Relaxed structures from a DFT study of interstitial H in amorphous In2O3

They can include metastable forms and reference structures, such as a clean host or a free molecule. Learned potentials proposed many of the starting structures, and made any amorphous part.

A periodic cell (HIn72O108, charge +1), relaxed in r2SCAN:
181
Lattice="13.5484 0 0 0 13.5484 0 0 0 13.5484" pbc="T T T"
O 5.258 4.711 0.073
In 9.633 6.348 0.12
In 0.525 2.645 0.154
In 3.871 11.298 0.333
O 10.964 10.852 0.478
In 12.875 6.663 0.638
O 0.761 11.412 0.727
In 11.213 3.664 0.797
O 1.094 0.808 0.939
O 9.831 8.26 1.03
O 12.852 8.746 1.027
O 2.757 9.535 1.147
O 3.041 6.327 1.182
In 12.408 12.199 1.196
O 5.708 11.057 1.321
In 6.773 5.496 1.358
In 4.256 8.06 1.397
In 9.159 10.335 1.365
O 4.468 2.288 1.517
O 11.192 5.67 1.514
In 9.308 0.723 1.625
O 8.256 12.463 1.646
In 3.008 0.671 1.728
In 3.735 4.382 1.663
O 6.232 7.506 1.739
O 12.982 3.069 1.964
O 8.652 5.231 2.105
O 10.298 2.542 2.231
O 0.497 6.029 2.174
O 3.137 12.159 2.224
O 11.239 13.534 2.31
O 7.771 1.997 2.472
In 1.65 10.776 2.688
O 5.515 4.6 2.88
O 2.25 3.811 3.007
In 12.262 9.268 2.978
O 13.152 11.309 3.034
In 6.689 11.929 3.029
O 7.984 10.12 3.099
In 5.881 2.047 3.173
In 10.114 6.401 3.236
In 1.761 7.19 3.205
O 5.433 0.012 3.251
In 11.95 1.723 3.39
In 0.269 4.411 3.412
O 3.618 7.981 3.427
In 7.049 8.306 3.45
In 8.904 3.459 3.578
O 0.755 8.979 3.635
O 2.72 0.83 3.824
O 10.777 10.521 3.75
O 11.769 7.461 3.889
O 8.714 7.478 4.302
O 5.377 10.862 4.347
In 3.8 12.586 4.27
In 2.905 2.762 4.646
O 10.236 4.81 4.562
O 12.791 3.206 4.704
O 2.656 10.757 4.654
In 12.109 12.071 4.694
O 12.814 0.45 4.794
O 4.922 2.468 4.92
O 7.319 3.824 4.913
O 0.881 6.122 4.905
In 9.143 10.746 4.94
O 10.036 1.992 4.978
In 5.737 5.293 4.965
O 5.878 7.485 4.953
O 7.797 12.431 4.953
In 4.303 9.113 5.064
O 3.789 4.821 5.567
In 12.435 6.874 5.743
In 1.079 9.633 5.661
In 9.121 0.376 5.926
In 11.21 3.666 6.011
O 0.022 11.348 5.996
O 10.411 12.216 6.001
O 7.865 9.649 6.121
O 1.643 2.646 6.246
In 6.14 11.458 6.207
In 2.499 6.201 6.304
In 8.315 7.485 6.345
O 2.625 8.292 6.291
O 4.666 13.082 6.285
In 0.021 1.282 6.507
O 13.037 8.617 6.607
In 5.495 1.615 6.663
O 7.52 1.346 6.94
In 7.817 3.731 6.94
O 7.097 5.799 6.865
O 4.988 9.801 6.95
O 10.359 7.399 7.009
O 12.221 5.332 7.091
O 12.326 2.647 7.567
O 9.741 3.928 7.624
O 1.486 0.256 7.817
O 5.953 3.451 7.753
In 2.676 3.167 7.949
O 1.749 5.155 7.911
In 0.479 11.841 7.945
O 7.118 11.969 7.946
In 3.422 13.111 7.975
O 12.585 13.403 7.983
O 9.698 0.487 8.122
In 11.534 9.012 8.061
O 4.061 1.617 8.183
In 3.497 8.934 8.217
In 7.869 10.049 8.23
O 2.428 11.018 8.159
O 4.22 6.847 8.3
O 9.924 10.385 8.275
In 10.876 12.272 8.337
O 7.793 7.936 8.402
In 13.417 4.378 8.63
In 10.616 5.912 8.56
In 6.232 6.428 8.733
In 7.739 0.168 8.881
O 12.548 10.681 8.891
In 10.633 2.371 8.981
O 1.127 2.783 9.375
O 11.922 7.465 9.394
O 1.806 8.046 9.435
In 0.319 0.849 9.7
In 5.445 3.009 9.725
O 3.532 4.026 9.724
O 11.579 4.338 9.722
In 2.69 6.112 9.655
O 4.157 9.663 10.03
O 3.739 12.872 9.981
O 6.368 1.161 10.082
O 9.16 6.015 10.099
O 11.943 1.369 10.232
O 9.017 2.572 10.316
O 6.401 4.857 10.308
O 7.593 9.978 10.308
In 2.707 11.11 10.312
O 0.82 12.355 10.323
O 0.523 5.561 10.473
In 8.516 7.946 10.511
In 0.07 7.716 10.584
O 10.794 12.267 10.603
O 6.39 7.565 10.703
O 8.101 12.884 10.822
In 12.613 11.373 10.942
In 2.504 2.876 11.204
In 8.441 4.412 11.302
O 10.002 9.168 11.318
In 5.761 9.589 11.267
In 9.143 11.125 11.263
In 4.91 0.029 11.479
O 4.448 2.178 11.569
In 12.104 4.906 11.622
O 3.537 6.189 11.578
In 8.063 1.248 11.727
O 1.191 1.342 11.683
O 13.033 9.541 11.763
In 5.622 6.067 11.967
In 11.357 0.747 12.058
O 5.319 11.466 12.138
H 3.994 8.029 12.329
O 2.328 10.934 12.303
O 11.542 6.909 12.509
O 7.422 3.064 12.561
O 10.187 4.535 12.635
O 0.936 7.518 12.658
O 12.719 12.824 12.661
O 12.151 2.544 12.845
O 4.787 8.303 12.834
In 1.364 13.028 12.781
In 1.988 5.746 12.92
O 7.681 6.033 12.883
O 6.376 0.522 12.989
In 11.257 9.005 12.989
O 9.595 0.744 13.104
O 8.184 10.581 13.052
O 2.391 3.668 13.218
O 13.492 4.844 13.195
O 3.478 13.347 13.239
In 5.586 2.565 13.294
In 1.042 9.529 13.321
In 6.893 12.102 13.488

A periodic cell (HIn72O108, charge +1), relaxed in HSE06:
181
Lattice="13.5484 0 0 0 13.5484 0 0 0 13.5484" pbc="T T T"
O 5.27 4.713 0.074
In 9.624 6.334 0.146
In 0.52 2.655 0.163
In 3.864 11.295 0.332
O 10.957 10.811 0.547
In 12.87 6.657 0.659
O 0.739 11.401 0.732
In 11.227 3.668 0.802
O 1.125 0.831 0.917
O 9.786 8.266 0.972
O 12.843 8.728 1.048
O 3.047 6.302 1.146
O 2.752 9.539 1.133
In 12.389 12.182 1.206
In 9.101 10.311 1.298
O 5.703 11.08 1.32
In 6.767 5.539 1.359
In 4.228 8.041 1.394
O 4.488 2.291 1.504
O 11.185 5.671 1.53
In 9.31 0.728 1.601
O 8.243 12.474 1.639
In 3.016 0.663 1.712
In 3.761 4.399 1.686
O 6.215 7.539 1.75
O 12.988 3.068 1.971
O 8.64 5.251 2.105
O 10.285 2.555 2.224
O 0.504 6.021 2.187
O 3.116 12.155 2.213
O 11.242 0.02 2.26
O 7.773 1.976 2.502
In 1.632 10.778 2.68
O 5.513 4.674 2.869
O 2.274 3.806 3.018
In 12.254 9.262 2.996
O 13.142 11.32 3.042
In 6.714 11.892 3.037
In 5.874 1.96 3.145
O 8.033 10.103 3.089
In 1.719 7.203 3.236
O 5.443 13.502 3.244
In 10.113 6.365 3.27
In 11.925 1.724 3.397
In 0.29 4.389 3.406
O 3.571 7.978 3.411
In 7.069 8.304 3.457
In 8.888 3.445 3.587
O 0.735 8.991 3.651
O 2.769 0.824 3.799
O 11.762 7.439 3.902
O 10.864 10.467 3.936
O 8.697 7.435 4.319
O 5.395 10.831 4.347
In 3.806 12.559 4.25
In 2.926 2.74 4.64
O 10.211 4.78 4.576
O 2.659 10.742 4.627
O 12.767 3.221 4.685
O 12.79 0.455 4.808
In 12.147 12.052 4.755
O 4.945 2.45 4.882
O 7.325 3.878 4.927
In 5.736 5.32 4.938
O 0.88 6.119 4.917
O 5.849 7.493 4.91
O 10.027 1.986 4.977
In 4.293 9.096 5.047
In 9.159 10.759 4.969
O 7.803 12.405 4.955
O 3.807 4.835 5.559
In 1.092 9.631 5.668
In 12.448 6.879 5.753
In 9.126 0.378 5.93
In 11.21 3.665 6.017
O 0.084 11.358 6.022
O 10.414 12.246 6.018
O 7.898 9.631 6.131
O 1.654 2.618 6.224
In 6.119 11.444 6.211
In 2.499 6.183 6.299
O 2.622 8.274 6.293
O 4.652 13.064 6.271
In 8.345 7.49 6.367
In 0.011 1.277 6.519
In 5.507 1.626 6.639
O 13.037 8.624 6.6
O 7.506 1.298 6.919
In 7.822 3.787 6.937
O 7.101 5.837 6.888
O 4.958 9.791 6.925
O 10.366 7.398 7.042
O 12.224 5.338 7.096
O 12.319 2.649 7.566
O 9.742 3.93 7.625
O 1.477 0.269 7.832
O 5.993 3.424 7.752
O 1.76 5.139 7.907
O 7.114 11.944 7.932
In 2.64 3.133 7.952
In 0.488 11.844 7.977
In 3.413 13.124 7.958
O 12.588 13.395 7.991
O 9.687 0.494 8.133
O 4.055 1.62 8.121
In 11.551 9.017 8.066
In 3.501 8.936 8.222
In 7.904 10.054 8.228
O 2.436 11.036 8.177
O 4.239 6.864 8.334
O 9.948 10.394 8.262
O 7.805 7.951 8.422
In 10.873 12.29 8.351
In 13.416 4.392 8.641
In 10.63 5.923 8.579
In 6.243 6.46 8.747
In 7.714 0.159 8.849
O 12.561 10.674 8.892
In 10.63 2.374 8.991
O 1.101 2.784 9.374
O 11.942 7.481 9.405
O 1.824 8.025 9.425
In 2.707 6.098 9.645
In 0.299 0.847 9.707
In 5.451 3.022 9.712
O 3.522 3.988 9.71
O 11.591 4.357 9.733
O 4.152 9.679 10.03
O 3.767 12.885 9.959
O 6.368 1.176 10.058
O 9.178 6.032 10.12
O 11.923 1.355 10.244
O 9.034 2.604 10.325
O 6.397 4.873 10.297
O 7.583 9.986 10.297
In 2.729 11.143 10.318
O 0.807 12.345 10.297
O 0.522 5.58 10.465
In 8.515 7.956 10.522
In 0.102 7.729 10.574
O 10.8 12.23 10.597
O 6.403 7.575 10.73
O 8.123 12.91 10.774
In 12.619 11.363 10.936
In 2.501 2.852 11.197
In 9.122 11.139 11.238
In 8.454 4.422 11.311
O 9.972 9.182 11.345
In 5.754 9.598 11.259
In 4.904 0.04 11.473
O 1.209 1.303 11.649
O 4.449 2.18 11.564
In 12.089 4.984 11.618
O 3.54 6.164 11.566
In 8.066 1.256 11.69
O 13.023 9.54 11.773
In 5.623 6.059 11.96
In 11.368 0.748 12.08
O 5.307 11.467 12.139
H 3.997 8.026 12.328
O 2.302 10.956 12.296
O 7.414 3.06 12.526
O 11.533 6.918 12.539
O 10.203 4.544 12.646
O 0.94 7.524 12.653
O 12.71 12.807 12.666
O 4.778 8.309 12.835
In 1.354 13.028 12.796
O 12.157 2.506 12.895
In 1.984 5.748 12.903
O 7.682 6.023 12.892
O 6.375 0.532 12.958
In 11.249 9.001 12.994
O 8.158 10.641 13.021
O 9.584 0.75 13.081
O 2.346 3.669 13.169
O 13.463 4.86 13.188
O 3.477 13.335 13.24
In 5.589 2.583 13.272
In 1.032 9.532 13.32
In 6.862 12.133 13.5

A periodic cell (HIn72O108, charge -1), relaxed in r2SCAN:
181
Lattice="13.5484 0 0 0 13.5484 0 0 0 13.5484" pbc="T T T"
In 0.537 2.644 0.137
O 5.265 4.717 0.119
In 9.639 6.357 0.154
In 3.864 11.323 0.281
O 10.977 10.881 0.479
In 12.887 6.672 0.676
In 11.259 3.68 0.801
O 0.793 11.401 0.755
O 1.119 0.81 0.937
O 2.771 9.558 0.925
O 12.849 8.763 1.012
O 9.847 8.27 1.077
O 3.148 6.388 1.218
In 4.405 8.19 1.223
In 12.458 12.167 1.21
O 5.696 11.064 1.308
In 6.782 5.459 1.403
O 4.448 2.292 1.509
In 9.21 10.358 1.473
In 9.34 0.717 1.645
O 11.205 5.683 1.564
In 3.037 0.631 1.727
In 3.737 4.395 1.702
O 8.26 12.47 1.705
O 6.28 7.427 1.821
O 13.041 3.116 1.981
O 8.663 5.176 2.139
O 0.619 6.071 2.139
O 10.335 2.539 2.25
O 3.152 12.113 2.218
O 11.289 13.514 2.324
O 7.8 1.972 2.527
In 1.74 10.642 2.664
O 5.499 4.535 2.955
In 12.287 9.246 2.979
In 6.645 11.943 3.026
O 2.267 3.822 3.07
In 2.031 7.176 3.135
O 7.898 10.092 3.131
O 13.183 11.231 3.063
O 5.379 0.041 3.198
In 5.881 2.079 3.159
O 3.661 8.556 3.154
In 12.028 1.732 3.344
In 10.065 6.411 3.256
In 0.271 4.484 3.439
In 6.95 8.278 3.54
In 8.919 3.44 3.62
O 0.812 8.878 3.609
O 10.68 10.535 3.585
O 2.641 0.756 3.814
O 11.662 7.529 3.932
H 3.15 6.285 4.286
O 8.631 7.433 4.342
In 3.776 12.567 4.277
O 5.34 10.929 4.373
In 2.841 2.645 4.646
O 10.211 4.834 4.616
In 12.09 12.075 4.643
O 12.762 3.204 4.691
O 2.588 10.796 4.704
O 12.82 0.442 4.775
O 4.875 2.431 4.898
O 0.627 6.04 4.935
In 9.11 10.736 4.906
O 9.994 2.009 5.033
O 7.289 3.788 4.95
O 5.699 7.397 4.956
In 4.251 9.143 5.048
O 7.772 12.435 4.96
In 5.638 5.203 5.084
In 1.036 9.598 5.643
In 12.355 6.849 5.761
In 9.107 0.36 5.933
O 10.395 12.193 5.947
In 11.211 3.653 6.03
O 3.782 4.591 6.019
O 13.462 11.277 6.001
In 2.379 6.15 6.12
O 7.866 9.64 6.136
O 1.585 2.67 6.242
In 6.127 11.477 6.227
O 2.602 8.274 6.284
O 4.661 13.103 6.284
In 8.334 7.476 6.387
In 13.541 1.297 6.499
O 13.023 8.577 6.63
In 5.5 1.638 6.656
O 7.103 5.794 6.9
O 4.99 9.799 6.916
O 7.508 1.315 6.956
In 7.846 3.725 6.954
O 10.371 7.39 7.02
O 12.174 5.314 7.142
O 12.312 2.635 7.592
O 9.745 3.917 7.661
O 1.449 0.252 7.76
In 2.799 3.369 7.791
O 6.005 3.438 7.784
O 1.704 5.284 7.896
In 0.462 11.852 7.91
O 12.551 13.403 7.946
O 7.117 11.966 7.963
In 3.395 13.183 7.957
O 9.689 0.476 8.134
O 4.029 1.673 8.123
In 11.528 9.013 8.069
O 2.422 11.047 8.118
In 3.518 8.932 8.197
In 7.851 10.046 8.265
O 9.914 10.391 8.28
In 10.87 12.268 8.346
O 4.28 6.906 8.389
O 7.847 7.939 8.417
In 13.436 4.385 8.631
In 10.613 5.896 8.588
In 6.261 6.402 8.786
In 7.727 0.173 8.895
O 12.543 10.68 8.888
In 10.635 2.374 9.025
O 1.195 2.821 9.305
O 11.9 7.476 9.426
O 1.839 8.112 9.486
O 3.564 4.068 9.648
In 2.713 6.158 9.639
In 0.346 0.908 9.668
In 5.449 3.038 9.747
O 11.588 4.323 9.743
O 4.232 9.774 9.945
O 3.709 12.942 9.967
O 6.357 1.171 10.097
O 9.185 6.012 10.14
In 2.719 11.14 10.249
O 0.796 12.406 10.229
O 11.959 1.36 10.253
O 9.011 2.579 10.357
O 6.402 4.848 10.39
O 7.572 9.975 10.354
O 0.481 5.589 10.46
In 8.526 7.95 10.535
O 6.433 7.532 10.641
In 0.086 7.74 10.565
O 10.796 12.265 10.623
O 8.104 12.891 10.826
In 12.642 11.39 10.921
In 2.501 2.978 11.151
O 10.008 9.18 11.331
In 5.71 9.514 11.322
In 9.132 11.127 11.293
In 8.402 4.432 11.367
In 4.907 0.041 11.473
O 4.424 2.209 11.562
In 12.082 5.04 11.596
O 3.495 6.001 11.568
O 1.215 1.4 11.663
O 13.022 9.546 11.742
In 8.061 1.246 11.756
In 11.348 0.681 12.062
In 5.551 6.231 12.055
O 5.316 11.478 12.13
O 2.247 11.047 12.217
O 7.449 3.044 12.646
O 11.513 6.941 12.556
O 12.758 12.789 12.649
O 10.216 4.538 12.655
O 0.895 7.506 12.658
O 5.086 8.211 12.84
In 1.373 13.069 12.757
O 7.71 6.02 12.915
O 6.363 0.52 12.996
O 12.134 2.377 12.987
In 2.012 5.798 12.992
In 11.247 9.033 13.014
O 9.579 0.663 13.117
O 8.253 10.619 13.122
O 2.366 3.706 13.224
O 13.409 4.823 13.198
O 3.487 13.37 13.235
In 5.561 2.592 13.281
In 1.037 9.554 13.256
In 6.904 12.095 13.494

A periodic cell (HIn72O108, charge -1), relaxed in HSE06:
181
Lattice="13.5484 0 0 0 13.5484 0 0 0 13.5484" pbc="T T T"
O 5.268 4.736 0.134
In 9.647 6.357 0.138
In 0.54 2.699 0.173
In 3.854 11.33 0.28
O 10.937 10.839 0.541
In 12.889 6.674 0.698
O 0.758 11.406 0.74
In 11.234 3.684 0.826
O 1.136 0.858 0.905
O 2.764 9.574 0.925
O 9.787 8.278 0.986
O 12.831 8.754 1.038
O 3.122 6.375 1.2
In 4.388 8.178 1.219
In 12.419 12.134 1.224
In 9.099 10.305 1.343
O 5.694 11.09 1.304
In 6.788 5.489 1.413
O 4.461 2.298 1.498
In 9.333 0.716 1.625
O 11.181 5.691 1.559
In 3.028 0.635 1.701
In 3.762 4.421 1.737
O 8.243 12.474 1.665
O 6.279 7.453 1.832
O 13.017 3.122 1.993
O 8.644 5.16 2.176
O 0.584 6.08 2.193
O 3.127 12.121 2.196
O 11.284 0.001 2.26
O 10.311 2.54 2.255
O 7.794 1.946 2.556
In 1.716 10.658 2.654
O 5.5 4.585 2.955
In 12.301 9.224 3.021
In 6.685 11.909 3.03
In 5.868 2.002 3.13
O 2.271 3.804 3.061
In 2.02 7.175 3.134
O 3.654 8.52 3.144
O 7.973 10.074 3.11
O 13.189 11.237 3.063
O 5.406 13.534 3.199
In 10.065 6.355 3.29
In 11.991 1.722 3.361
In 0.278 4.468 3.458
In 6.989 8.271 3.546
In 8.891 3.419 3.644
O 0.817 8.88 3.62
O 2.689 0.75 3.781
O 11.665 7.478 3.933
O 10.828 10.483 3.853
In 3.794 12.541 4.244
H 3.125 6.259 4.266
O 8.637 7.397 4.36
O 5.375 10.893 4.361
In 2.855 2.623 4.629
O 10.191 4.794 4.637
O 12.738 3.198 4.684
O 2.61 10.78 4.665
In 12.135 12.032 4.724
O 12.788 0.431 4.791
O 4.888 2.415 4.861
O 5.702 7.401 4.926
In 9.139 10.744 4.946
O 9.983 1.996 5.036
O 7.285 3.828 4.982
O 0.617 6.004 4.972
In 4.255 9.124 5.029
O 7.791 12.405 4.953
In 5.631 5.223 5.061
In 1.065 9.588 5.641
In 12.364 6.845 5.775
In 9.109 0.359 5.948
In 11.21 3.643 6.045
O 3.794 4.604 6.005
O 0.011 11.29 6.026
O 10.399 12.228 6.001
In 2.372 6.134 6.117
O 7.893 9.62 6.135
O 1.597 2.633 6.214
In 6.109 11.469 6.222
O 2.607 8.257 6.283
O 4.647 13.082 6.263
In 8.363 7.475 6.405
In 13.533 1.283 6.507
In 5.51 1.654 6.63
O 13.009 8.595 6.593
O 7.485 1.256 6.942
O 7.108 5.828 6.933
O 4.96 9.798 6.894
In 7.848 3.787 6.968
O 10.38 7.38 7.051
O 12.174 5.312 7.159
O 12.304 2.626 7.591
O 9.744 3.913 7.669
O 1.442 0.249 7.77
In 2.771 3.345 7.783
O 6.036 3.409 7.789
O 1.715 5.263 7.896
O 7.115 11.945 7.944
In 3.389 13.19 7.932
In 0.474 11.846 7.95
O 12.558 13.391 7.961
O 4.018 1.672 8.052
In 11.549 9.017 8.066
O 2.434 11.054 8.148
O 9.673 0.487 8.158
In 3.522 8.937 8.205
In 7.884 10.052 8.25
O 9.936 10.388 8.264
In 10.863 12.282 8.35
O 4.302 6.928 8.421
O 7.857 7.957 8.428
In 13.436 4.39 8.647
In 10.638 5.906 8.619
In 6.274 6.442 8.806
In 7.698 0.163 8.874
O 12.553 10.672 8.887
In 10.626 2.377 9.035
O 1.174 2.811 9.291
O 11.926 7.495 9.426
O 1.837 8.072 9.467
O 3.552 4.035 9.637
In 2.734 6.144 9.626
In 0.324 0.897 9.664
In 5.458 3.062 9.744
O 11.601 4.33 9.765
O 3.746 12.948 9.934
O 4.213 9.76 9.969
O 6.354 1.192 10.076
O 9.195 6.032 10.154
O 0.781 12.393 10.226
O 11.94 1.348 10.258
O 7.563 9.989 10.327
In 2.748 11.172 10.264
O 9.023 2.616 10.372
O 6.4 4.873 10.382
O 0.478 5.584 10.47
In 8.535 7.97 10.528
In 0.104 7.73 10.572
O 10.788 12.225 10.598
O 6.459 7.548 10.67
O 8.11 12.922 10.803
In 12.631 11.39 10.916
In 2.486 2.94 11.13
In 5.712 9.526 11.324
In 9.11 11.142 11.252
In 8.404 4.448 11.37
O 9.979 9.194 11.361
In 4.896 0.064 11.462
O 1.221 1.354 11.615
O 4.42 2.216 11.55
In 12.098 5.018 11.628
O 3.511 6.013 11.552
In 8.062 1.266 11.729
O 13.013 9.557 11.754
In 11.382 0.745 12.1
In 5.556 6.247 12.062
O 5.289 11.487 12.126
O 2.232 11.065 12.215
O 7.42 3.051 12.606
O 11.53 6.934 12.568
O 10.22 4.543 12.667
O 0.912 7.526 12.657
O 12.723 12.797 12.661
O 5.094 8.22 12.85
In 1.347 13.076 12.765
O 7.712 6.005 12.937
O 6.353 0.543 12.965
O 12.164 2.471 12.958
In 2.019 5.802 12.954
In 11.253 9.024 13.012
O 9.592 0.739 13.102
O 8.18 10.665 13.052
O 2.342 3.705 13.156
O 13.445 4.87 13.216
O 3.475 13.369 13.229
In 5.546 2.624 13.258
In 1.033 9.566 13.253
In 6.857 12.137 13.489

A periodic cell (HIn72O108, charge +1), relaxed in r2SCAN:
181
Lattice="13.5484 0 0 0 13.5484 0 0 0 13.5484" pbc="T T T"
In 0.495 2.546 0.122
O 5.264 4.718 0.076
In 9.632 6.356 0.168
In 3.895 11.291 0.336
O 11.014 10.854 0.565
In 12.812 6.676 0.666
O 0.786 11.382 0.743
In 11.265 3.665 0.769
O 1.099 0.742 0.95
O 12.87 8.745 1.025
O 9.85 8.278 1.063
O 2.784 9.519 1.116
O 3.085 6.315 1.169
In 12.461 12.233 1.212
In 4.336 8.065 1.283
O 5.732 11.059 1.336
In 6.793 5.448 1.395
In 9.188 10.375 1.42
O 4.464 2.292 1.508
In 9.335 0.743 1.625
O 11.188 5.66 1.55
In 3.029 0.652 1.727
In 3.769 4.384 1.689
O 8.27 12.485 1.683
O 6.275 7.441 1.79
O 13.038 3.074 1.959
O 0.595 5.995 2.048
O 8.667 5.233 2.146
O 10.327 2.565 2.232
O 3.164 12.144 2.229
O 11.265 13.544 2.325
O 7.792 2.006 2.493
In 1.674 10.763 2.681
O 5.54 4.542 2.908
O 2.286 3.829 3.03
In 12.268 9.297 2.965
In 6.694 11.957 3.042
In 1.813 7.211 3.112
O 7.982 10.137 3.129
O 13.174 11.318 3.054
O 5.425 0.037 3.24
In 5.893 2.072 3.182
In 10.113 6.415 3.268
In 11.988 1.741 3.373
In 0.299 4.434 3.384
O 3.673 8.002 3.357
In 7.066 8.306 3.456
In 8.929 3.46 3.596
O 0.775 8.968 3.609
O 2.706 0.814 3.822
O 10.78 10.529 3.768
O 11.807 7.459 3.851
O 8.749 7.535 4.331
In 3.808 12.588 4.279
O 5.372 10.896 4.354
In 2.906 2.735 4.649
O 10.229 4.834 4.6
O 12.798 3.242 4.682
O 2.659 10.748 4.655
In 12.115 12.083 4.701
O 12.813 0.466 4.805
O 0.889 6.138 4.819
O 4.922 2.452 4.938
O 7.33 3.83 4.935
O 10.04 2.006 4.994
In 5.754 5.295 4.993
O 5.905 7.481 4.976
In 4.306 9.117 5.03
In 9.142 10.756 4.962
O 7.801 12.452 4.972
O 3.808 4.811 5.592
In 1.08 9.622 5.647
In 12.432 6.874 5.72
In 9.124 0.39 5.934
In 11.222 3.66 6.009
O 0.02 11.335 6.004
O 10.418 12.225 6.016
In 2.479 6.193 6.235
O 7.852 9.686 6.152
In 6.146 11.463 6.216
O 1.648 2.644 6.252
O 2.635 8.278 6.276
O 4.669 13.099 6.3
In 8.291 7.514 6.358
In 0.032 1.273 6.52
O 13.047 8.6 6.61
In 5.492 1.631 6.693
O 7.107 5.803 6.901
O 4.993 9.792 6.921
O 7.521 1.368 6.955
In 7.82 3.733 6.962
O 10.36 7.409 6.996
O 12.228 5.338 7.075
O 12.332 2.644 7.571
O 9.75 3.93 7.63
O 1.486 0.251 7.815
O 5.954 3.469 7.792
In 2.684 3.187 7.949
O 1.729 5.152 7.858
In 0.49 11.828 7.951
O 7.096 11.987 7.967
In 3.424 13.12 7.987
O 12.589 13.394 8.001
O 9.701 0.496 8.128
In 11.517 9.006 8.053
O 4.054 1.64 8.215
In 3.534 8.932 8.203
O 2.448 11.016 8.153
O 4.226 6.846 8.341
In 7.838 10.069 8.275
O 9.907 10.392 8.305
In 10.871 12.273 8.335
O 7.818 7.954 8.403
In 10.597 5.907 8.526
In 13.406 4.364 8.615
In 6.243 6.415 8.773
In 7.732 0.193 8.882
O 12.546 10.661 8.883
In 10.628 2.376 8.999
O 1.131 2.775 9.372
O 11.904 7.46 9.405
O 1.827 8.075 9.453
In 2.63 6.11 9.59
In 0.3 0.838 9.701
O 11.574 4.352 9.703
In 5.437 3.037 9.765
O 3.501 4.083 9.764
O 4.209 9.673 10.006
O 3.73 12.883 9.994
O 6.362 1.178 10.099
O 9.187 6.018 10.117
O 11.94 1.394 10.258
O 8.996 2.586 10.318
In 2.739 11.09 10.302
O 0.825 12.338 10.289
O 6.378 4.864 10.394
O 0.519 5.591 10.434
O 7.567 9.97 10.358
In 8.558 7.969 10.492
In 0.075 7.753 10.56
O 10.811 12.276 10.618
O 6.448 7.539 10.653
O 8.112 12.899 10.8
In 12.629 11.349 10.926
In 2.479 2.854 11.19
In 8.433 4.419 11.33
O 10.034 9.206 11.311
In 9.129 11.138 11.257
In 5.726 9.502 11.363
In 4.917 0.018 11.486
O 4.429 2.184 11.576
In 12.034 5.073 11.557
O 3.459 6.286 11.606
In 8.06 1.25 11.734
O 1.181 1.317 11.691
H 3.524 7.241 11.838
O 13.047 9.526 11.768
In 11.32 0.638 12.036
In 5.705 6.199 12.08
O 5.33 11.45 12.158
O 2.325 10.938 12.287
O 11.495 6.959 12.533
O 7.454 3.056 12.617
O 10.209 4.548 12.635
O 0.924 7.489 12.647
O 12.746 12.764 12.648
O 4.938 8.143 12.821
In 1.383 12.986 12.771
O 7.72 6.009 12.926
O 6.372 0.518 12.99
O 12.102 2.326 12.981
In 11.248 9.052 13.012
O 9.557 0.645 13.098
In 1.856 5.699 13.05
O 8.252 10.621 13.088
O 2.32 3.667 13.184
O 13.341 4.808 13.169
O 3.487 13.339 13.241
In 5.591 2.57 13.289
In 1.065 9.51 13.318
In 6.914 12.103 13.502
